Crystal record: Fr2Mn2Br5Cl (Amm2)

Fr2Mn2Br5Cl was built from FrMnCl3 (P63/mmc; itself a constructed crystal) by replacing 83.3% of the Cl by Br in an ordered pattern.

Structure relaxed by HSE06 in a DFT program. Relaxed separately: r2SCAN and r2SCAN+rVV10.

Computing times, on virtual CPUs of a shared AMD EPYC server
Method | k-points | One run
HSE06 | 2×2×3 | 1.7 min on 2 CPUs
r2SCAN | 4×4×5 | 1.7 min on 2 CPUs
r2SCAN+rVV10 | 4×4×5 | 74 s on 2 CPUs
One run is the wall time to compute the 10-atom cell from scratch, at fixed geometry with those k-points, plus any analysis of its bands, orbitals and charges, which differs between methods. Semilocal runs correct the energies, forces and stresses of HSE06 for a coarse k-mesh, and a single run's time leaves them out.

The formation energy's elemental references include the Br2 molecule and antiferromagnetic fcc Mn. The HSE06 k-mesh is coarse, which can put its gap about 0.05 eV off. Bulk Fr2Mn2Br5Cl was computed with parallel spins. At its relaxed geometry under PBEsol, the lower of two antiparallel starts ends about 65 meV per magnetic atom lower, so the moment, gap and stability given are not the ground state's.

data_Fr2Mn2Br5Cl
_symmetry_space_group_name_H-M 'Amm2'
_symmetry_Int_Tables_number 38
_cell_length_a 6.575
_cell_length_b 7.836
_cell_length_c 13.539
_cell_angle_alpha 90
_cell_angle_beta 90
_cell_angle_gamma 90
loop_
_atom_site_label
_atom_site_fract_x
_atom_site_fract_y
_atom_site_fract_z
Br1 0 0.2648 0.4177
Br2 0.5 0.2376 0.0801
Br3 0 0 0.1549
Cl1 0.5 0 0.8554
Mn1 0.2521 0 0.9979
Fr1 0 0 0.6647
Fr2 0.5 0 0.3335

Property | HSE06 | r2SCAN | r2SCAN+rVV10
Band gap (eV) | 3.98 | 2.35 | 2.19
Formation energy (eV/atom) | −1.675 | −1.753 | −1.830
Spin moment per atom (μB) | 1.00 | 1.00 | 1.00
Volume per atom (Å³) | 34.88 | 33.67 | 32.06
Harmonic-mean electron mass (m_e) | n/a | 1.564 | 1.431

PBEsol in a DFT program disagrees on the band gap, giving 0.92 eV.

At 0 K, HSE06 finds no imaginary vibration at the zone centre.